Relaxed point defects in CuSi2AlP4 (I-4)

Each is one defect in a periodic cell, named by the atoms that it adds and removes. Nearby atoms may have rearranged, and its site needn't be the most stable one. Unless it was free, the lattice is the bulk crystal's, which may come from another functional.

One interstitial Al atom (Al7Cu6P24Si12, charge +2, atomic moments summing to 0.4 μB), relaxed in r2SCAN:
49
Lattice="2.6596 -7.9788 -5.2198 2.6596 7.9788 -5.2198 7.9788 -2.6596 5.2198" pbc="T T T"
Si 5.314 -2.643 -7.857
Al 7.83 0.019 -7.809
P 6.59 -3.929 -6.522
P 4.047 -1.375 -6.492
P 4.052 3.955 -6.477
P 9.359 -1.385 -6.449
P 6.558 1.397 -6.443
Si 5.259 -5.241 -5.296
Cu 2.684 -2.662 -5.219
Cu 7.928 -2.666 -5.206
Si 5.293 -0.001 -5.202
Si 10.629 -0.002 -5.078
P 3.947 -4.036 -3.959
P 9.29 -4.003 -3.99
P 6.675 -1.266 -3.964
P 3.93 1.277 -3.966
P 6.672 4.011 -3.973
P 3.944 6.591 -3.987
P 6.618 -6.523 -3.946
P 12.041 -1.29 -3.941
P 9.245 1.299 -3.921
Al 7.966 -7.994 -2.72
Si 2.657 -5.299 -2.6
Si 7.968 -5.195 -2.631
Al 10.657 -2.652 -2.607
Al 5.321 -2.645 -2.616
Si 2.677 -0.014 -2.624
Si 7.96 -0.004 -2.605
Al 5.302 2.637 -2.611
Al 10.647 2.656 -2.589
Si 7.987 5.204 -2.608
P 9.236 -6.606 -1.267
P 3.939 -1.295 -1.254
P 9.278 -1.27 -1.291
P 1.401 1.256 -1.251
P 6.691 1.283 -1.251
P 6.694 -4.014 -1.246
P 9.264 4.008 -1.231
Si 8.087 -2.707 -0.074
Cu 5.329 -5.323 -0.005
Si 2.67 -2.662 0.001
Cu 5.309 -0.004 0.017
Cu 10.644 0.003 -0.018
Si 7.968 2.645 0.005
P 9.366 1.393 1.23
P 9.357 -3.967 1.254
P 6.679 -1.455 1.273
Al 8.126 -0.008 2.613
Cu 7.977 -2.656 5.214

One interstitial Si atom (Al6Cu6P24Si13, charge +4), loosely relaxed in r2SCAN:
49
Lattice="2.6596 -7.9788 -5.2198 2.6596 7.9788 -5.2198 7.9788 -2.6596 5.2198" pbc="T T T"
Si 5.526 -2.629 -7.819
Al 7.958 -0.018 -7.799
Si 5.276 2.687 -7.82
P 9.384 -1.395 -6.485
P 4.156 -1.288 -6.547
P 6.564 1.377 -6.5
P 4.001 3.973 -6.461
P 6.631 -3.994 -6.403
Si 5.25 -5.358 -5.241
Cu 7.978 -2.615 -5.214
Cu 7.956 2.634 -5.24
Si 10.571 -0.068 -5.128
Si 5.368 0.114 -5.104
P 6.607 -6.674 -4.036
P 3.897 -4.047 -4.015
P 12.055 -1.266 -4.001
P 9.251 1.286 -3.961
P 6.67 4.008 -3.974
P 3.998 6.616 -4.009
P 9.336 -4.132 -3.898
P 6.68 -1.268 -3.941
P 3.918 1.301 -3.91
Si 7.76 -5.373 -2.672
Al 5.268 -2.659 -2.652
Si 7.96 5.285 -2.654
Al 10.666 -2.47 -2.602
Si 2.645 -0.051 -2.644
Si 7.965 0.021 -2.615
Al 5.335 2.655 -2.589
Si 10.645 -5.33 -2.443
P 9.112 -6.717 -1.392
P 6.628 -4.05 -1.299
P 3.915 -1.314 -1.301
P 1.367 1.233 -1.295
P 6.684 1.253 -1.255
P 9.286 4.054 -1.319
P 9.197 -1.266 -1.23
Si 8.009 2.66 -0.167
Cu 10.614 -5.34 -0.129
Cu 5.276 -0.023 -0.055
Si 2.681 -2.677 -0.015
Si 7.935 -2.707 -0.047
Cu 10.624 -0.025 -0.008
Cu 10.635 5.291 -0.017
P 9.336 -3.961 1.175
P 6.534 -1.443 1.165
P 9.309 1.454 1.349
Al 7.99 -5.325 2.574
Al 7.909 -0.228 2.559

One interstitial Si atom (Al6Cu6P24Si13, charge +2), loosely relaxed in r2SCAN:
49
Lattice="2.6596 -7.9788 -5.2198 2.6596 7.9788 -5.2198 7.9788 -2.6596 5.2198" pbc="T T T"
Cu 5.32 0.007 -10.429
Si 5.362 -2.619 -7.824
Al 7.962 -0.027 -7.782
P 6.616 -3.928 -6.478
P 4.067 -1.361 -6.479
P 6.598 1.388 -6.482
P 4.029 3.935 -6.501
P 9.359 -1.363 -6.448
Si 5.338 -5.303 -5.265
Cu 2.672 -2.655 -5.246
Cu 7.98 -2.653 -5.209
Si 5.333 0.013 -5.221
Si 10.624 0.001 -5.173
Cu 2.673 2.659 -5.222
Cu 7.96 2.666 -5.211
Si 5.28 5.282 -5.215
P 3.954 -4.075 -3.996
P 6.682 -1.277 -3.964
P 12.013 -1.274 -3.964
P 3.96 1.28 -3.967
P 9.252 1.298 -3.952
P 6.683 4.048 -3.961
P 3.968 6.615 -3.969
P 6.666 -6.535 -3.889
P 9.281 -3.989 -3.937
Al 5.315 -2.688 -2.668
Si 2.641 0.001 -2.672
Si 2.661 -5.323 -2.622
Al 10.675 -2.632 -2.581
Si 7.996 -0.031 -2.638
Al 5.288 2.688 -2.627
Si 7.928 5.324 -2.578
Si 7.972 -5.204 -2.513
P 3.83 -1.4 -1.376
P 9.265 -1.265 -1.26
P 6.759 1.34 -1.29
P 9.287 4.074 -1.285
P 9.218 -6.604 -1.22
P 6.646 -3.973 -1.214
P 1.441 1.233 -1.225
Cu 5.157 -0.167 -0.164
Si 7.997 -2.628 -0.033
Si 8.059 2.732 0.033
P 9.326 -3.931 1.217
Si 6.43 1.049 1.152
P 6.653 -1.378 1.323
P 9.426 1.394 1.276
Al 7.982 -5.313 2.6
Al 8.115 0.031 2.741

One interstitial Si atom (Al6Cu6P24Si13, charge +3, atomic moments summing to 0.5 μB), relaxed in r2SCAN:
49
Lattice="2.6596 -7.9788 -5.2198 2.6596 7.9788 -5.2198 7.9788 -2.6596 5.2198" pbc="T T T"
Si 5.494 -2.656 -7.824
Al 7.961 -0.018 -7.81
Si 5.289 2.675 -7.836
P 9.376 -1.395 -6.491
P 4.128 -1.308 -6.544
P 6.57 1.374 -6.503
P 4.02 3.956 -6.48
P 6.633 -3.986 -6.427
Si 5.274 -5.35 -5.239
Cu 7.98 -2.63 -5.217
Cu 7.943 2.635 -5.229
Si 10.569 -0.064 -5.142
Si 5.363 0.085 -5.132
P 6.625 -6.653 -4.013
P 3.916 -4.052 -4.005
P 6.683 -1.278 -3.951
P 12.037 -1.278 -3.996
P 9.245 1.282 -3.96
P 6.666 4.018 -3.972
P 3.985 6.607 -4.001
P 9.293 -4.092 -3.918
P 3.922 1.29 -3.935
Si 7.785 -5.34 -2.646
Al 5.277 -2.658 -2.643
Al 10.639 -2.496 -2.601
Si 2.647 -0.04 -2.64
Si 7.955 0.017 -2.614
Al 5.322 2.657 -2.607
Si 10.634 -5.332 -2.462
P 9.133 -6.703 -1.369
P 6.624 -4.04 -1.276
P 3.918 -1.308 -1.296
P 1.377 1.238 -1.284
P 6.67 1.264 -1.268
P 9.279 4.044 -1.32
P 9.196 -1.264 -1.238
Cu 10.619 -5.338 -0.093
Si 7.998 2.657 -0.147
Si 2.673 -2.674 -0.019
Si 7.942 -2.696 -0.035
Cu 5.279 -0.015 -0.042
Cu 10.635 -0.026 -0.021
Cu 10.631 5.29 -0.019
P 9.334 -3.961 1.197
P 6.55 -1.426 1.183
P 9.335 1.413 1.31
Al 7.988 -5.334 2.578
Si 5.303 -2.685 2.569
Al 7.94 -0.194 2.565

One interstitial Si atom (Al6Cu6P24Si13, charge +1, atomic moments summing to 0.4 μB), loosely relaxed in r2SCAN:
49
Lattice="2.6596 -7.9788 -5.2198 2.6596 7.9788 -5.2198 7.9788 -2.6596 5.2198" pbc="T T T"
Si 5.42 -2.597 -7.82
Al 7.973 0.026 -7.801
P 6.598 -3.945 -6.452
P 4.082 -1.361 -6.481
P 9.351 -1.354 -6.464
P 6.593 1.399 -6.477
P 4.028 3.952 -6.501
Si 5.263 -5.291 -5.244
Cu 7.989 -2.657 -5.208
Cu 13.282 -2.663 -5.209
Si 5.334 0.018 -5.218
Si 10.639 0.005 -5.196
Cu 2.68 2.663 -5.23
Si 5.288 5.295 -5.211
P 6.632 -6.538 -3.957
P 3.911 -4.027 -3.999
P 6.685 -1.278 -3.966
P 12.011 -1.268 -3.96
P 3.95 1.278 -3.966
P 9.26 1.293 -3.963
P 6.662 4.028 -3.957
P 3.996 6.651 -3.966
P 9.293 -3.996 -3.929
Al 5.316 -2.69 -2.663
Si 2.627 0.002 -2.667
Si 2.658 -5.305 -2.62
Si 7.976 -5.273 -2.576
Al 10.674 -2.634 -2.576
Si 7.995 -0.022 -2.636
Al 5.277 2.673 -2.605
Si 7.915 5.299 -2.575
P 3.839 -1.39 -1.378
P 9.262 -1.265 -1.255
P 6.757 1.324 -1.279
P 9.255 4.046 -1.261
P 9.245 -6.609 -1.241
P 6.67 -3.995 -1.25
P 1.409 1.227 -1.231
Cu 5.173 -0.148 -0.18
Cu 5.308 -5.303 0.006
Cu 10.624 -5.278 -0.027
Si 7.972 -2.62 -0.03
Si 8.05 2.678 0.082
P 9.301 -3.918 1.219
Si 6.482 0.959 1.214
P 6.634 -1.394 1.343
P 9.503 1.422 1.301
Al 7.965 -5.306 2.607
Al 8.191 0.052 2.702

P in place of one Cu atom (Al6Cu5P25Si12, charge +4), loosely relaxed in r2SCAN:
48
Lattice="2.6596 -7.9788 -5.2198 2.6596 7.9788 -5.2198 7.9788 -2.6596 5.2198" pbc="T T T"
Si 5.213 -2.677 -7.789
P 6.558 -3.962 -6.509
P 9.324 -1.412 -6.503
P 4.053 3.899 -6.482
P 4.022 -1.37 -6.445
P 6.594 1.352 -6.431
Cu 7.94 -2.685 -5.241
Si 5.305 -0.014 -5.176
Cu 2.666 2.647 -5.225
Si 5.329 -5.266 -5.124
P 6.706 -6.583 -3.966
P 9.239 -4.038 -3.968
P 6.697 -1.285 -3.966
P 12.003 -1.314 -3.973
P 9.294 1.25 -3.956
P 6.67 4.041 -3.954
P 3.947 6.6 -3.971
P 3.939 -4.006 -3.938
P 3.93 1.289 -3.944
Si 2.683 -0.07 -2.651
Al 5.351 -7.897 -2.574
Si 2.756 -5.319 -2.576
Si 7.959 -5.297 -2.599
Al 10.579 -2.74 -2.557
Al 5.355 -2.647 -2.597
Si 7.993 -0.021 -2.627
Al 5.307 2.652 -2.601
P 9.244 -6.587 -1.262
P 3.976 -1.253 -1.265
P 9.273 -1.272 -1.266
P 1.385 1.316 -1.267
P 6.756 1.323 -1.296
P 9.249 3.998 -1.276
P 6.703 -4.023 -1.247
Si 7.942 -7.969 -0.089
Si 2.718 -2.674 -0.097
Cu 5.333 -5.319 -0.009
Cu 10.624 -5.332 0.003
Si 7.996 -2.656 -0.02
Cu 5.348 0.056 -0.017
Si 7.95 2.618 0.096
P 9.345 -3.938 1.237
P 6.624 -1.361 1.213
P 9.362 1.344 1.258
Si 5.298 -2.579 2.535
Al 8.074 -5.382 2.555
Al 7.894 0.043 2.576
P 7.978 -2.673 5.183

P in place of one Cu atom (Al6Cu5P25Si12, charge +2), loosely relaxed in r2SCAN:
48
Lattice="2.6596 -7.9788 -5.2198 2.6596 7.9788 -5.2198 7.9788 -2.6596 5.2198" pbc="T T T"
P 5.335 0.047 -10.296
Si 5.313 -2.715 -7.825
P 6.57 -3.988 -6.476
P 4.06 -1.359 -6.53
P 9.325 -1.367 -6.479
P 6.573 1.351 -6.535
P 4.074 3.908 -6.465
Si 5.31 -5.316 -5.159
Cu 7.95 -2.672 -5.237
Si 5.318 -0.001 -5.229
Cu 2.668 2.641 -5.216
P 6.68 -6.611 -3.965
P 3.929 -4.021 -3.979
P 9.252 -4.031 -3.972
P 6.701 -1.256 -3.981
P 11.795 -1.13 -3.978
P 4.115 6.374 -3.97
P 3.953 1.27 -3.942
P 9.22 1.369 -3.933
P 6.778 3.965 -3.915
Al 5.318 -7.997 -2.63
Si 2.655 -5.31 -2.64
Si 7.954 -5.299 -2.632
Al 10.579 -2.671 -2.59
Al 5.344 -2.646 -2.641
Si 2.677 -0.074 -2.638
Si 7.983 0.017 -2.616
Al 5.329 2.643 -2.585
P 9.209 -6.575 -1.275
P 6.701 -4.014 -1.286
P 3.971 -1.305 -1.266
P 9.249 -1.274 -1.253
P 1.373 1.283 -1.292
P 6.748 1.316 -1.246
P 9.311 4.074 -1.211
Cu 5.313 -5.328 -0.078
Cu 10.644 -5.312 -0.061
Si 7.851 -7.861 -0.038
Si 2.803 -2.785 -0.026
Si 7.978 -2.659 -0.01
Cu 5.33 0.023 -0.017
Si 7.987 2.651 0.085
P 9.356 -3.953 1.225
P 6.608 -1.376 1.239
P 9.352 1.34 1.276
Al 8.059 -5.33 2.62
Si 5.326 -2.595 2.605
Al 7.898 0.023 2.603

P in place of one Cu atom (Al6Cu5P25Si12, charge +3, atomic moments summing to 0.5 μB), relaxed in r2SCAN:
48
Lattice="2.6596 -7.9788 -5.2198 2.6596 7.9788 -5.2198 7.9788 -2.6596 5.2198" pbc="T T T"
P 5.317 0.011 -10.391
Si 5.266 -2.696 -7.807
P 6.561 -3.979 -6.49
P 4.046 -1.363 -6.487
P 9.327 -1.391 -6.487
P 6.587 1.36 -6.482
P 4.06 3.905 -6.472
Cu 7.942 -2.679 -5.239
Si 5.313 -0.002 -5.203
Cu 2.665 2.643 -5.222
Si 5.313 -5.294 -5.138
P 6.691 -6.599 -3.965
P 3.933 -4.009 -3.959
P 9.248 -4.031 -3.97
P 6.695 -1.272 -3.974
P 11.89 -1.2 -3.972
P 4.057 6.469 -3.96
P 3.939 1.282 -3.941
P 9.254 1.31 -3.945
P 6.733 3.996 -3.934
Al 5.338 -7.946 -2.594
Si 2.708 -5.309 -2.607
Si 7.956 -5.296 -2.62
Al 10.584 -2.703 -2.574
Al 5.349 -2.647 -2.618
Si 2.679 -0.075 -2.646
Si 7.983 -0.001 -2.623
Al 5.319 2.647 -2.592
P 9.226 -6.577 -1.272
P 6.705 -4.017 -1.267
P 3.969 -1.282 -1.263
P 9.258 -1.272 -1.263
P 1.37 1.294 -1.278
P 6.75 1.317 -1.268
P 9.281 4.033 -1.254
Si 7.896 -7.91 -0.064
Si 2.765 -2.738 -0.056
Cu 5.332 -5.322 -0.04
Cu 10.637 -5.32 -0.035
Si 7.989 -2.658 -0.015
Cu 5.335 0.037 -0.018
Si 7.968 2.637 0.087
P 9.352 -3.948 1.229
P 6.614 -1.369 1.223
P 9.358 1.344 1.264
Al 8.065 -5.359 2.582
Si 5.313 -2.587 2.57
Al 7.893 0.035 2.586

P in place of one Cu atom (Al6Cu5P25Si12, charge +1, atomic moments summing to 0.4 μB), loosely relaxed in r2SCAN:
48
Lattice="2.6596 -7.9788 -5.2198 2.6596 7.9788 -5.2198 7.9788 -2.6596 5.2198" pbc="T T T"
Si 5.339 -2.7 -7.848
P 6.58 1.352 -6.565
P 6.594 -3.975 -6.491
P 4.074 -1.362 -6.528
P 9.321 -1.336 -6.496
P 4.087 3.917 -6.465
Si 5.318 -5.331 -5.219
Cu 7.975 -2.662 -5.246
Si 5.331 0.006 -5.244
Cu 2.671 2.648 -5.224
P 13.029 -2.764 -4.825
P 6.69 -6.599 -3.985
P 3.95 -4.036 -4.002
P 9.26 -4.031 -3.975
P 6.715 -1.252 -3.994
P 11.735 -1.09 -3.959
P 3.979 1.279 -3.964
P 4.105 6.39 -4.018
P 9.227 1.392 -3.921
P 6.8 3.97 -3.927
Al 5.314 -7.998 -2.682
Si 2.651 -5.298 -2.659
Al 5.351 -2.649 -2.661
Si 7.963 -5.298 -2.644
Al 10.596 -2.673 -2.592
Si 2.688 -0.019 -2.626
Si 7.988 0.017 -2.616
Al 5.344 2.65 -2.599
P 9.231 -6.567 -1.293
P 6.711 -4.012 -1.292
P 3.98 -1.312 -1.291
P 1.389 1.239 -1.253
P 6.726 1.287 -1.252
P 9.244 -1.283 -1.249
P 9.254 4.049 -1.171
Si 7.844 -7.816 -0.06
Cu 5.319 -5.335 -0.097
Cu 10.649 -5.303 -0.051
Si 2.823 -2.775 -0.024
Si 7.978 -2.658 0.007
Cu 5.328 -0.004 -0.013
Si 7.964 2.62 0.076
P 9.368 -3.938 1.241
P 6.619 -1.371 1.263
P 9.352 1.342 1.28
Al 8.062 -5.295 2.648
Si 5.331 -2.597 2.62
Al 7.961 -0.013 2.644

Cu in place of one P atom (Al6Cu7P23Si12, charge +2), relaxed in r2SCAN:
48
Lattice="2.6596 -7.9788 -5.2198 2.6596 7.9788 -5.2198 7.9788 -2.6596 5.2198" pbc="T T T"
Si 5.314 -2.62 -7.885
P 6.571 -3.915 -6.491
P 4.054 -1.359 -6.485
P 9.363 -1.339 -6.491
P 6.617 1.396 -6.496
P 4.065 3.947 -6.485
Cu 7.991 -2.669 -5.273
Si 5.349 0.013 -5.254
Si 5.3 -5.298 -5.247
Cu 2.692 2.681 -5.201
Si 5.335 5.295 -5.213
P 6.691 -6.521 -3.974
P 3.951 -4.027 -3.98
P 6.705 -1.294 -3.993
P 12.01 -1.261 -3.978
P 3.976 6.606 -3.99
P 9.242 -3.986 -3.933
P 3.986 1.275 -3.942
P 9.274 1.285 -3.94
P 6.72 4.027 -3.939
Si 8.016 -0.064 -2.676
Al 5.325 -7.956 -2.631
Si 2.675 -5.308 -2.633
Si 7.997 -5.286 -2.596
Al 5.351 -2.693 -2.639
Al 10.674 -2.633 -2.614
Si 2.65 0.009 -2.633
Al 5.302 2.702 -2.599
Al 10.646 2.662 -2.588
P 9.26 -6.591 -1.264
P 3.943 -1.311 -1.316
P 1.388 1.285 -1.274
P 9.223 4.02 -1.252
P 6.71 -4.025 -1.249
P 9.27 -1.254 -1.225
Cu 6.618 1.082 -1.145
Si 7.986 -7.958 -0.009
Cu 5.34 -5.316 0.002
Cu 10.647 -5.302 -0.021
Si 8.006 -2.665 -0.009
Cu 0.006 0.002 -0.01
Si 7.909 2.687 -0.013
Cu 5.078 -0.192 0.221
P 9.33 1.401 1.234
P 9.352 -3.947 1.258
P 6.661 -1.37 1.266
Si 5.319 -2.639 2.614
Al 8.003 0.035 2.622

Cu in place of one P atom (Al6Cu7P23Si12, charge -2), loosely relaxed in r2SCAN:
48
Lattice="2.6596 -7.9788 -5.2198 2.6596 7.9788 -5.2198 7.9788 -2.6596 5.2198" pbc="T T T"
Si 5.387 -2.688 -7.778
Al 7.995 0.007 -7.79
Si 5.319 2.655 -7.807
P 6.649 -3.99 -6.457
P 4.093 -1.389 -6.453
P 9.417 -1.371 -6.495
P 6.58 1.353 -6.452
P 4.027 3.915 -6.451
Si 5.315 -5.282 -5.205
Cu 8.049 -2.696 -5.244
Si 5.334 -0.038 -5.173
Cu 2.665 2.627 -5.175
Cu 7.993 2.649 -5.203
Si 5.342 5.204 -5.134
P 6.737 -1.341 -4.012
P 9.34 1.217 -4.004
P 6.646 -6.55 -3.91
P 3.936 -4.027 -3.936
P 9.339 -3.983 -3.896
P 12.049 -1.301 -3.947
P 3.943 1.225 -3.931
P 4.003 6.572 -3.928
P 6.659 3.893 -3.81
Si 7.988 0.009 -2.672
Si 8.016 -5.28 -2.621
Al 5.348 -2.648 -2.612
Si 2.644 -0.052 -2.605
Al 10.592 2.635 -2.579
Al 10.679 -2.66 -2.54
Al 5.277 2.241 -2.228
P 9.304 -6.618 -1.311
P 6.714 -4.03 -1.251
P 9.283 -1.296 -1.265
P 1.409 1.308 -1.279
P 9.294 4.095 -1.253
P 3.89 -1.375 -1.237
Cu 6.977 1.167 -1.13
Cu 5.124 0.108 -0.101
Si 8.059 -7.987 -0.026
Cu 10.623 -5.308 0.004
Si 7.991 -2.624 -0.029
Cu 0.076 0.007 0.012
Si 7.998 2.695 0.024
P 6.588 -1.28 1.133
P 9.292 -3.948 1.27
P 9.421 1.458 1.273
Al 8.038 0.027 2.529
Si 5.341 -2.655 2.559

Cu in place of one P atom (Al6Cu7P23Si12, charge -4), loosely relaxed in r2SCAN:
48
Lattice="2.6596 -7.9788 -5.2198 2.6596 7.9788 -5.2198 7.9788 -2.6596 5.2198" pbc="T T T"
Al 7.986 -0.009 -7.811
Si 5.31 2.669 -7.823
Si 5.395 -2.749 -7.73
P 6.72 -4.054 -6.496
P 9.407 -1.383 -6.499
P 4.074 -1.347 -6.494
P 6.568 1.362 -6.479
P 4.023 3.927 -6.459
Si 5.339 -5.252 -5.252
Cu 8.001 -2.671 -5.22
Si 5.258 0.023 -5.193
Si 5.364 5.247 -5.155
P 3.938 -4.014 -3.959
P 6.686 -1.273 -4.037
P 12.027 -1.296 -3.964
P 9.338 1.265 -4.02
P 6.643 -6.563 -3.938
P 9.301 -4.027 -3.937
P 3.981 6.556 -3.915
P 4.077 1.337 -3.83
P 6.631 3.913 -3.823
Si 2.671 0.045 -2.65
Si 7.758 0.254 -2.731
Si 7.98 -5.268 -2.638
Al 10.619 -2.654 -2.582
Al 5.314 -2.588 -2.625
Al 10.626 2.663 -2.594
Al 5.88 2.007 -1.935
P 9.271 -6.592 -1.314
P 6.669 -4.005 -1.281
P 3.848 -1.309 -1.268
P 9.171 -1.253 -1.317
P 1.379 1.333 -1.292
P 9.268 4.039 -1.264
Cu 7.5 0.422 -0.498
Si 7.763 2.655 -0.251
Cu 5.172 0.087 -0.1
Si 8.037 -7.98 -0.036
Cu 5.31 -5.309 -0.004
Cu 10.621 -5.277 -0.021
Si 7.953 -2.614 -0.041
Cu 0.052 -0.018 0.002
Cu 10.599 -0.024 0.063
P 9.307 -3.897 1.248
P 6.572 -1.295 1.176
P 9.334 1.544 1.246
Al 8.031 0.073 2.505
Si 5.334 -2.695 2.551

Cu in place of one P atom (Al6Cu7P23Si12, charge +1, atomic moments summing to 0.6 μB), relaxed in r2SCAN:
48
Lattice="2.6596 -7.9788 -5.2198 2.6596 7.9788 -5.2198 7.9788 -2.6596 5.2198" pbc="T T T"
Si 5.339 -2.631 -7.859
P 6.607 -3.949 -6.501
P 4.052 -1.361 -6.49
P 9.374 -1.348 -6.498
P 6.608 1.385 -6.501
P 4.059 3.943 -6.495
Cu 8.007 -2.68 -5.28
Si 5.34 -0.005 -5.253
Si 5.314 -5.295 -5.248
Cu 2.679 2.681 -5.212
Si 5.331 5.287 -5.213
P 6.703 -6.516 -3.974
P 3.952 -4.031 -3.984
P 6.693 -1.331 -4.039
P 12.016 -1.266 -3.977
P 3.975 1.267 -3.963
P 9.26 1.268 -3.954
P 3.982 6.605 -3.984
P 9.262 -3.945 -3.893
P 6.709 4.014 -3.934
Si 7.924 -0.044 -2.695
Al 5.34 -7.958 -2.632
Si 2.673 -5.311 -2.637
Si 8.002 -5.267 -2.594
Al 5.343 -2.682 -2.649
Al 10.664 -2.599 -2.579
Si 2.645 0.002 -2.64
Al 5.342 2.619 -2.586
Al 10.616 2.654 -2.592
P 9.256 -6.591 -1.266
P 6.7 -4.018 -1.253
P 3.931 -1.321 -1.316
P 1.397 1.287 -1.272
P 9.232 -1.23 -1.241
P 9.226 4.023 -1.243
Cu 6.711 1.133 -1.113
Si 7.985 -7.963 -0.005
Cu 5.329 -5.318 -0.007
Cu 10.64 -5.3 -0.017
Si 7.994 -2.649 -0.017
Cu 0.012 0.001 -0.016
Si 7.902 2.715 0.053
Cu 5.085 -0.179 0.197
P 9.33 -3.944 1.253
P 6.657 -1.361 1.266
P 9.356 1.421 1.252
Si 5.324 -2.65 2.612
Al 8.015 0.044 2.62

Cu in place of one P atom (Al6Cu7P23Si12, charge -1, atomic moments summing to 0.5 μB), relaxed in r2SCAN:
48
Lattice="2.6596 -7.9788 -5.2198 2.6596 7.9788 -5.2198 7.9788 -2.6596 5.2198" pbc="T T T"
Si 5.374 -2.662 -7.804
P 6.639 -3.972 -6.495
P 4.086 -1.38 -6.462
P 9.409 -1.38 -6.485
P 6.609 1.354 -6.473
P 4.068 3.932 -6.476
Cu 8.046 -2.713 -5.258
Si 5.35 -5.302 -5.232
Cu 2.67 -2.661 -5.214
Si 5.348 -0.035 -5.198
Cu 8.004 2.638 -5.21
Cu 2.666 2.673 -5.207
Si 5.356 5.276 -5.19
P 3.97 -4.053 -3.961
P 6.723 -1.372 -4.039
P 12.039 -1.295 -3.951
P 3.956 1.256 -3.975
P 4.003 6.592 -3.953
P 6.715 -6.54 -3.941
P 9.316 -3.956 -3.854
P 9.274 1.215 -3.943
P 6.702 3.986 -3.913
Al 5.363 -7.978 -2.598
Si 2.683 -5.33 -2.611
Si 8.021 -5.267 -2.587
Al 5.362 -2.681 -2.637
Si 2.663 -0.015 -2.631
Si 7.889 -0.049 -2.638
Al 10.594 2.625 -2.57
Si 8.01 5.286 -2.597
Al 10.683 -2.631 -2.53
Al 5.356 2.53 -2.519
P 9.273 -6.615 -1.262
P 3.944 -1.331 -1.3
P 9.265 -1.277 -1.256
P 1.419 1.281 -1.256
P 6.717 -4.027 -1.232
Cu 6.816 1.244 -1.197
P 9.233 3.998 -1.208
Si 8.011 -7.987 0.016
Si 8.024 -2.652 -0.003
Cu 0.032 -0.018 -0.008
Si 7.892 2.649 0.103
Cu 5.135 -0.15 0.168
P 9.326 -3.97 1.284
P 6.667 -1.378 1.272
P 9.398 1.44 1.293
Al 8.046 0.032 2.611

Cu in place of one P atom (Al6Cu7P23Si12, charge -3, atomic moments summing to 0.4 μB), loosely relaxed in r2SCAN:
48
Lattice="2.6596 -7.9788 -5.2198 2.6596 7.9788 -5.2198 7.9788 -2.6596 5.2198" pbc="T T T"
Si 5.413 -2.697 -7.765
Al 8.003 -0.005 -7.779
Si 5.318 2.654 -7.804
P 6.667 -3.998 -6.454
P 9.432 -1.382 -6.498
P 6.587 1.356 -6.452
P 4.035 3.922 -6.455
P 4.119 -1.397 -6.446
Si 5.313 -5.281 -5.214
Cu 8.059 -2.696 -5.239
Si 5.343 -0.025 -5.163
Cu 2.665 2.63 -5.184
Cu 7.999 2.651 -5.195
Si 5.347 5.241 -5.15
P 6.748 -1.337 -4.005
P 12.054 -1.303 -3.954
P 9.323 1.214 -3.979
P 6.625 -6.541 -3.898
P 3.928 -4.021 -3.943
P 9.354 -4.01 -3.907
P 3.967 1.258 -3.928
P 4.002 6.582 -3.92
P 6.652 3.923 -3.835
Si 8.004 -5.271 -2.624
Al 10.706 -2.7 -2.555
Al 5.341 -2.628 -2.616
Si 2.649 -0.023 -2.63
Si 7.983 -0.007 -2.609
Al 10.599 2.638 -2.576
Al 5.364 2.287 -2.249
P 9.287 -6.61 -1.309
P 6.707 -4.015 -1.254
P 3.861 -1.355 -1.264
P 9.326 -1.33 -1.293
P 1.395 1.313 -1.29
P 9.279 4.041 -1.229
Cu 6.917 1.099 -1.088
Cu 5.064 0.076 -0.059
Si 8.045 -7.984 -0.013
Cu 10.611 -5.292 -0.002
Si 7.984 -2.591 -0.041
Cu 0.066 -0.008 0
Si 7.976 2.618 0.012
P 6.571 -1.242 1.108
P 9.279 -3.923 1.261
P 9.428 1.453 1.29
Al 8.021 0.036 2.511
Si 5.369 -2.672 2.558

Cu in place of one Al atom (Al5Cu7P24Si12, charge -2), relaxed in r2SCAN:
48
Lattice="2.6596 -7.9788 -5.2198 2.6596 7.9788 -5.2198 7.9788 -2.6596 5.2198" pbc="T T T"
Si 5.339 -2.687 -7.797
Al 7.971 0.001 -7.824
P 6.639 -3.985 -6.534
P 4.056 -1.362 -6.485
P 9.37 -1.377 -6.491
P 6.578 1.363 -6.474
P 4.05 3.954 -6.47
Si 5.351 -5.277 -5.259
Cu 7.957 -2.657 -5.232
Si 5.273 0.03 -5.174
Si 10.633 -0.004 -5.22
Si 5.363 5.293 -5.181
P 6.677 -6.595 -3.973
P 3.956 -4.048 -3.959
P 9.277 -4.047 -3.976
P 6.677 -1.265 -3.959
P 12.006 -1.279 -3.963
P 9.273 1.27 -3.953
P 3.959 6.581 -3.952
P 3.99 1.339 -3.913
P 6.649 3.985 -3.916
Si 2.691 0.032 -2.655
Si 7.954 5.289 -2.66
Si 2.657 -5.313 -2.605
Si 7.977 -5.316 -2.633
Al 10.634 -2.671 -2.607
Al 5.315 -2.647 -2.605
Si 7.939 0.028 -2.58
Cu 5.319 2.663 -2.608
Al 10.637 2.659 -2.598
P 9.248 -6.613 -1.271
P 6.71 -4.032 -1.268
P 3.918 -1.288 -1.266
P 9.244 -1.29 -1.275
P 1.401 1.292 -1.269
P 6.658 1.335 -1.315
P 9.237 4.025 -1.268
Cu 5.317 -5.312 -0.005
Cu 10.635 -5.318 -0.009
Si 7.983 -2.657 0
Cu 0.006 -0.01 -0.013
Cu 5.332 0.003 -0.022
Cu 10.63 -0.015 -0.003
Si 7.957 2.617 -0.033
P 9.339 -3.936 1.264
P 6.615 -1.382 1.261
P 9.342 1.393 1.259
Al 7.994 -0.004 2.604
